Relaxed structures from a DFT study of the aqueous cleavage of the Si-N bond of Si(OH)-NH at a corner of the cage Si4(NH)6, whose other corners bear H (a cluster model of silicon nitride) by water (helped by H3PO4); 3 further explicit waters

They can include metastable forms and fragments. Learned potentials proposed many of the starting structures.

The reactants' complex (21 H, 6 N, 9 O, 1 P and 4 Si atoms, singlet), relaxed in B3LYP-D4 in a continuum of water:
41
pbc="F F F"
O -1.954 1.592 2.056
Si -0.374 1.464 1.806
N 0.278 -0.095 1.547
Si 1.981 -0.206 1.227
N 2.791 0.708 2.453
Si 2.301 2.36 2.662
N 2.549 3.104 1.098
Si 1.789 2.362 -0.241
N 2.206 0.679 -0.285
N -0.008 2.283 0.157
N 0.574 2.303 2.949
O -3.48 0.759 0.132
O 0.728 -0.558 -2.338
P -0.843 -0.685 -2.061
O -0.944 -1.635 -0.768
O -1.443 -1.349 -3.263
O -1.406 0.648 -1.636
O -3.369 -1.97 0.581
O -0.551 -3.858 -3.763
O 0.109 -3.999 -1.13
H -2.602 1.28 1.335
H -0.297 -0.699 0.945
H 2.459 -1.59 1.107
H 2.928 0.204 3.333
H 3.002 3.08 3.734
H 2.65 4.121 1.085
H 1.964 3.072 -1.512
H 3.135 0.534 -0.699
H -0.404 3.233 0.139
H 0.147 3.148 3.337
H -2.806 0.742 -0.593
H -2.526 -1.949 0.076
H 1.246 -0.127 -1.602
H -0.508 -2.544 -0.877
H -0.526 1.74 -0.585
H -3.616 -0.197 0.331
H -3.963 -2.525 0.054
H -0.921 -2.942 -3.649
H -1.309 -4.413 -4
H -0.063 -4.075 -2.106
H 1.075 -4 -1.038

The products' complex (21 H, 6 N, 9 O, 1 P and 4 Si atoms, singlet), relaxed in B3LYP-D4 in a continuum of water:
41
pbc="F F F"
O -0.371 0.43 2.332
Si 0.594 1.622 1.725
N 0.529 1.673 0.012
Si 1.617 0.929 -1.103
N 3.185 1.124 -0.401
Si 3.363 0.46 1.186
N 2.974 -1.238 1.023
Si 1.767 -1.898 0.012
N 1.354 -0.794 -1.216
N 0.255 -2.125 1.057
N 2.219 1.316 2.165
O -2.887 2.965 1.672
O -4.238 -0.6 -0.779
P -2.73 -0.371 -0.261
O -2.059 -1.708 -0.428
O -2.11 0.726 -1.228
O -2.745 0.23 1.12
O -1.209 -2.667 -2.805
O -1.36 -0.081 -3.603
O -0.025 2.999 2.404
H -1.288 0.357 1.946
H -0.433 1.672 -0.347
H 1.475 1.503 -2.453
H 3.946 0.868 -1.035
H 4.713 0.585 1.758
H 3.288 -1.849 1.781
H 2.033 -3.268 -0.453
H 0.638 -1.109 -1.874
H 0.268 -2.983 1.621
H 2.424 1.344 3.165
H -2.906 2.011 1.431
H -1.973 3.109 1.98
H -4.805 0.186 -0.705
H -0.626 -2.12 0.484
H -1.832 0.415 -2.15
H -1.5 -2.381 -1.901
H -0.355 -3.108 -2.678
H -1.187 -1.043 -3.441
H -0.507 0.299 -3.863
H 0.371 3.844 2.141
H 0.133 -1.324 1.71

An intermediate (21 H, 6 N, 9 O, 1 P and 4 Si atoms, singlet), relaxed in B3LYP-D4 in a continuum of water:
41
pbc="F F F"
O 0.353 -2.913 0.083
Si -0.312 -1.324 0.139
N -1.031 -1.752 -1.718
Si -0.987 -0.696 -3.176
N 0.674 -0.335 -3.419
Si 1.5 0.473 -2.147
N 0.589 1.851 -1.674
Si -1.081 1.604 -1.357
N -1.805 0.715 -2.637
N -1.135 0.461 0.029
N 1.382 -0.643 -0.735
O 3.382 0.853 0.99
O 0.428 -0.962 1.673
P 0.603 0.106 2.812
O 2.024 0.105 3.299
O 0.058 1.437 2.315
O -0.307 -0.418 4.019
O 1.623 3.056 0.837
O -1.854 -1.82 0.792
O -2.769 -0.792 3.105
H 0.853 -3.129 0.882
H -0.56 -2.641 -1.928
H -1.616 -1.356 -4.328
H 1.223 -0.9 -4.069
H 2.912 0.748 -2.444
H 1.059 2.466 -0.995
H -1.802 2.836 -1.014
H -2.305 1.254 -3.348
H -0.756 0.964 0.869
H 1.953 -0.236 0.026
H 3.034 0.543 1.858
H 2.923 1.712 0.869
H -2.117 0.277 0.265
H 1.861 -1.524 -0.957
H -2.49 -1.146 2.217
H -2.002 -2.016 -1.512
H 1.821 3.874 1.316
H 1.037 2.523 1.438
H -1.874 -2.773 0.958
H -3.222 0.044 2.917
H -1.27 -0.526 3.751

An intermediate (21 H, 6 N, 9 O, 1 P and 4 Si atoms, singlet), relaxed in B3LYP-D4 in a continuum of water:
41
pbc="F F F"
O -0.085 -2.645 0.333
Si 0.259 -1.018 0.193
N 1.701 -0.282 0.836
Si 2.579 0.903 -0.064
N 3.386 0.151 -1.41
Si 2.345 -0.662 -2.51
N 1.157 0.431 -3.104
Si 0.221 1.213 -1.872
N 1.393 1.968 -0.808
N -0.621 0.017 -0.925
N 1.393 -1.76 -1.451
O -3.66 -2.204 0.191
O -0.731 -0.671 1.625
P -1.854 0.16 2.277
O -2.149 1.398 1.341
O -1.533 0.551 3.679
O -3.176 -0.684 2.226
O 0.803 2.021 3.651
O -2.464 -1.654 -2.205
O -0.188 3.055 1.293
H -0.686 -2.837 1.068
H 1.587 -0.03 1.82
H 3.514 1.642 0.8
H 4.283 -0.302 -1.222
H 3.055 -1.401 -3.567
H 0.678 0.163 -3.966
H -0.73 2.189 -2.43
H 1.839 2.776 -1.257
H -3.22 -2.021 -0.681
H 0.701 -2.294 -1.987
H -3.329 -1.252 1.391
H -3.402 -3.111 0.419
H -1.41 0.463 -0.446
H 1.99 -2.463 -1.003
H -2.028 -2.44 -2.567
H -0.018 1.487 3.782
H 0.85 2.612 4.417
H 0.264 2.796 2.133
H -1.726 -1.076 -1.873
H 0.401 2.719 0.567
H -1.387 2.092 1.307

An intermediate (21 H, 6 N, 9 O, 1 P and 4 Si atoms, singlet), relaxed in B3LYP-D4 in a continuum of water:
41
pbc="F F F"
O -0.171 -2.682 0.426
Si 0.126 -1.096 0.033
N -0.651 -1.782 -1.803
Si -0.764 -0.774 -3.282
N 0.869 -0.287 -3.55
Si 1.638 0.546 -2.267
N 0.605 1.779 -1.698
Si -1.052 1.363 -1.319
N -1.691 0.545 -2.706
N -1.013 0.214 -0.008
N 1.708 -0.691 -0.873
O 3.384 1.028 0.803
O 0.835 -0.762 1.557
P 0.806 0.214 2.801
O 2.215 0.413 3.28
O 0.017 1.451 2.428
O 0.03 -0.603 3.932
O 1.455 3.097 0.821
O -3.456 -0.871 0.897
O -2.488 -1.257 3.432
H 0.079 -2.891 1.339
H -0.112 -2.634 -1.995
H -1.334 -1.493 -4.429
H 1.448 -0.802 -4.215
H 3.027 0.935 -2.528
H 1.027 2.399 -0.992
H -1.827 2.553 -0.942
H -2.124 1.142 -3.414
H -0.912 0.747 0.873
H 2.359 -0.279 -0.168
H 3.15 0.734 1.713
H 2.848 1.847 0.712
H -2.648 -0.506 0.454
H 2.164 -1.554 -1.202
H -2.847 -1.126 2.517
H -1.578 -2.12 -1.521
H 1.638 3.937 1.265
H 0.901 2.567 1.455
H -3.637 -1.708 0.443
H -3.098 -0.78 4.015
H -0.927 -0.814 3.713

An intermediate (21 H, 6 N, 9 O, 1 P and 4 Si atoms, singlet), relaxed in B3LYP-D4 in a continuum of water:
41
pbc="F F F"
O -0.227 -2.658 0.556
Si 0.16 -1.111 0.125
N -0.68 -1.765 -1.67
Si -0.814 -0.782 -3.174
N 0.814 -0.312 -3.472
Si 1.632 0.507 -2.216
N 0.626 1.742 -1.598
Si -1.043 1.449 -1.306
N -1.72 0.559 -2.604
N -1.035 0.278 0.086
N 1.707 -0.717 -0.819
O 3.41 0.941 0.806
O 0.846 -0.704 1.597
P 0.746 0.35 2.826
O 2.185 0.644 3.213
O 0.017 1.568 2.224
O -0.066 -0.332 3.916
O 1.597 3.136 0.731
O -3.414 -0.902 0.893
O -2.31 -1.594 3.269
H -0.005 -2.855 1.48
H -0.158 -2.628 -1.868
H -1.426 -1.519 -4.285
H 1.362 -0.791 -4.19
H 3.015 0.89 -2.507
H 1.067 2.384 -0.916
H -1.802 2.637 -0.909
H -2.303 1.068 -3.273
H -0.791 0.86 0.947
H 2.379 -0.301 -0.128
H 3.076 0.754 1.724
H 2.999 1.813 0.632
H -1.997 -0.119 0.275
H 2.145 -1.589 -1.151
H -3.054 -1.183 1.777
H -1.608 -2.095 -1.378
H 1.655 4.036 1.082
H 1.005 2.625 1.354
H -3.612 -1.726 0.424
H -2.905 -1.463 4.022
H -1.471 -1.096 3.507

An intermediate (21 H, 6 N, 9 O, 1 P and 4 Si atoms, singlet), relaxed in B3LYP-D4 in a continuum of water:
41
pbc="F F F"
O 0.311 -2.875 0.13
Si -0.233 -1.251 0.158
N -1.056 -1.705 -1.624
Si -1.007 -0.689 -3.121
N 0.656 -0.364 -3.388
Si 1.513 0.463 -2.151
N 0.621 1.85 -1.676
Si -1.049 1.63 -1.339
N -1.798 0.744 -2.606
N -1.104 0.488 0.054
N 1.411 -0.632 -0.71
O 3.348 0.818 0.96
O 0.385 -0.929 1.706
P 0.569 0.179 2.86
O 2.044 0.181 3.227
O 0.103 1.51 2.238
O -0.335 -0.253 4.015
O 1.68 3.086 0.793
O -1.904 -1.833 0.86
O -2.634 -0.976 3.097
H 0.774 -3.12 0.943
H -0.643 -2.623 -1.83
H -1.658 -1.386 -4.236
H 1.188 -0.954 -4.031
H 2.924 0.711 -2.466
H 1.106 2.47 -1.011
H -1.749 2.87 -0.983
H -2.287 1.284 -3.324
H -0.712 1.006 0.896
H 2.003 -0.2 0.03
H 2.959 0.551 1.837
H 2.959 1.706 0.818
H -2.091 0.327 0.287
H 1.894 -1.514 -0.924
H -2.225 -1.456 1.794
H -2.038 -1.913 -1.403
H 1.871 3.905 1.273
H 1.094 2.541 1.396
H -1.934 -2.802 0.928
H -3.195 -0.19 3.007
H -1.761 -0.654 3.517

An intermediate (21 H, 6 N, 9 O, 1 P and 4 Si atoms, singlet), relaxed in B3LYP-D4 in a continuum of water:
41
pbc="F F F"
O 1.339 -0.834 -2.028
Si 0.263 -0.756 -0.693
N 0.771 -2.369 -0.106
Si 1.147 -2.884 1.479
N -0.248 -2.613 2.497
Si -0.818 -0.997 2.516
N 0.466 0.053 2.973
Si 1.959 -0.146 2.133
N 2.377 -1.806 2.103
N 1.574 0.264 0.42
N -1.129 -0.595 0.78
O 0.507 3.059 0.897
O -0.464 0.747 -1.2
P -0.345 1.908 -2.246
O -1.61 2.723 -2.141
O 0.913 2.788 -1.761
O 0.039 1.368 -3.604
O -1.421 -0.8 -4.134
O -1.183 -1.618 -1.681
O -2.145 2.467 0.566
H 1.143 -0.198 -2.736
H 1.383 -2.791 -0.806
H 1.594 -4.288 1.535
H -0.976 -3.331 2.464
H -2.051 -0.789 3.29
H 0.207 0.992 3.282
H 3.011 0.749 2.64
H 2.861 -2.13 2.944
H 2.421 0.231 -0.158
H -1.9 -1.172 0.427
H -0.474 2.935 0.926
H 0.695 3.87 1.392
H 1.281 1.251 0.42
H -1.473 0.372 0.696
H 0.828 3.055 -0.807
H -2.324 -0.533 -4.365
H -0.904 0.05 -4.048
H -1.054 -2.58 -1.687
H -1.323 -1.319 -2.644
H -2.84 3.065 0.879
H -2.095 2.602 -0.414

An intermediate (21 H, 6 N, 9 O, 1 P and 4 Si atoms, singlet), relaxed in B3LYP-D4 in a continuum of water:
41
pbc="F F F"
O 1.083 0.172 -1.828
Si -0.113 -0.451 -0.696
N 0.943 -1.808 -0.166
Si 1.434 -2.29 1.387
N 0.005 -2.64 2.33
Si -1.123 -1.357 2.443
N -0.316 -0.002 3.124
Si 1.156 0.478 2.364
N 2.183 -0.888 2.144
N 0.65 0.926 0.713
N -1.5 -0.884 0.727
O -1.84 -0.451 -4.169
O -1.239 0.91 -1.088
P -1.307 2.174 -1.972
O -1.754 3.399 -1.249
O 0.126 2.343 -2.61
O -2.32 1.891 -3.15
O 3.571 0.165 -0.336
O -1.003 -1.404 -1.855
O -1.419 2.986 1.437
H 1.995 0.151 -1.472
H 1.64 -2.004 -0.885
H 2.371 -3.428 1.379
H -0.4 -3.566 2.177
H -2.381 -1.702 3.122
H -0.894 0.726 3.549
H 1.807 1.597 3.063
H 2.775 -1.096 2.953
H 1.401 1.402 0.204
H -2.029 -1.637 0.273
H -2.173 0.996 -3.612
H -2.645 -0.929 -4.421
H -0.086 1.641 0.829
H -2.139 -0.081 0.714
H 0.683 1.497 -2.381
H 3.298 -0.262 0.505
H 4.298 -0.381 -0.669
H -0.656 -2.306 -1.89
H -1.526 -0.88 -3.318
H -0.986 3.756 1.834
H -1.572 3.236 0.494

An intermediate (21 H, 6 N, 9 O, 1 P and 4 Si atoms, singlet), relaxed in B3LYP-D4 in a continuum of water:
41
pbc="F F F"
O 1.41 -1.144 -2.127
Si 0.592 -1.797 -0.831
N 1.155 -3.095 0.168
Si 0.999 -3.092 1.893
N -0.618 -2.538 2.298
Si -1.064 -0.963 1.794
N 0.116 0.16 2.326
Si 1.747 -0.264 1.969
N 2.063 -1.864 2.505
N 1.78 -0.463 0.191
N -0.888 -0.934 -0.046
O -0.058 5.111 0.258
O 1.337 2.003 -1.206
P -0.057 2.22 -1.724
O -1.157 1.688 -0.82
O -0.296 3.768 -2.035
O -0.243 1.619 -3.186
O -1.578 -0.667 -3.452
O -0.429 -2.694 -1.908
O -1.015 2.894 1.595
H 1.137 -1.509 -2.982
H 0.984 -4.012 -0.248
H 1.256 -4.425 2.459
H -1.359 -3.241 2.235
H -2.455 -0.593 2.083
H -0.156 1.15 2.254
H 2.709 0.746 2.432
H 2.294 -1.954 3.497
H 2.718 -0.746 -0.113
H -1.721 -1.362 -0.468
H -0.424 4.407 0.851
H -0.671 5.858 0.338
H 1.617 0.454 -0.283
H -0.946 0.078 -0.352
H -0.191 4.34 -1.217
H -2.497 -0.545 -3.168
H -0.733 0.743 -3.231
H -1.046 -3.322 -1.505
H -1.256 -1.452 -2.948
H -1.899 3.006 1.976
H -1.156 2.431 0.727

An intermediate (21 H, 6 N, 9 O, 1 P and 4 Si atoms, singlet), relaxed in B3LYP-D4 in a continuum of water:
41
pbc="F F F"
O -1.054 1.437 2.043
Si -0.383 0.295 1.069
N -0.001 -1.339 1.49
Si -0.312 -2.661 0.413
N -2.024 -2.951 0.427
Si -3.004 -1.652 -0.112
N -2.501 -1.16 -1.69
Si -0.826 -0.839 -1.877
N 0.064 -2.142 -1.219
N -0.508 0.605 -0.76
N -2.452 -0.317 0.931
O 0.575 3.422 2.922
O 1.233 0.877 1.212
P 2.373 1.681 0.486
O 2.11 1.635 -1.009
O 2.519 3.048 1.095
O 3.7 0.87 0.847
O 2.591 -0.689 -2.279
O -2.911 2.196 -0.761
O 3.493 -1.674 0.088
H -0.439 2.144 2.371
H 0.94 -1.392 1.886
H 0.476 -3.844 0.79
H -2.309 -3.881 0.109
H -4.452 -1.9 -0.044
H -3.154 -0.646 -2.284
H -0.441 -0.414 -3.226
H 1.062 -2.079 -1.442
H 3.668 -0.1 0.592
H -2.917 0.561 0.667
H 0.171 4.29 2.772
H 1.318 3.362 2.262
H -1.265 1.303 -0.911
H -2.679 -0.475 1.918
H -3.466 2.197 -1.557
H 2.461 0.211 -1.875
H 3.245 -0.569 -2.983
H 3.23 -1.462 -0.843
H -2.856 3.127 -0.496
H 4.339 -2.142 0.02
H 0.386 1.067 -1.044

An intermediate (21 H, 6 N, 9 O, 1 P and 4 Si atoms, singlet), relaxed in B3LYP-D4 in a continuum of water:
41
pbc="F F F"
O 0.519 1.199 -3.042
Si 0.509 0.449 -1.56
N 1.88 0.302 -0.501
Si 2.111 -1.126 0.443
N 0.541 -1.598 1.096
Si -0.745 -1.876 -0.071
N -0.144 -3.127 -1.11
Si 1.378 -2.792 -1.831
N 2.534 -2.444 -0.611
N 1.105 -1.187 -2.633
N -0.917 -0.409 -0.992
O 0.014 2.065 -0.774
O -1.42 2.25 3.789
P -1.066 1.496 2.436
O -0.574 0.072 2.968
O 0.091 2.181 1.732
O -2.333 1.368 1.635
O 0.631 2.696 5.414
O -2.519 2.712 -0.687
O -2.414 -1.167 -3.34
H 0.35 2.152 -3.028
H 2.142 1.164 -0.02
H 3.106 -0.912 1.505
H 0.646 -2.411 1.716
H -2.013 -2.238 0.58
H -0.822 -3.629 -1.686
H 1.815 -3.791 -2.817
H 3.515 -2.515 -0.89
H 1.961 -0.867 -3.102
H -1.59 0.219 -0.546
H 0.099 2.109 0.265
H -0.934 2.371 -0.933
H 0.409 -1.273 -3.383
H -0.119 -0.496 2.269
H 1.022 1.859 5.713
H 1.351 3.147 4.943
H -0.637 2.412 4.394
H -3.11 2.221 -1.278
H -2.553 2.23 0.186
H -1.902 -0.906 -2.537
H -1.916 -1.912 -3.708
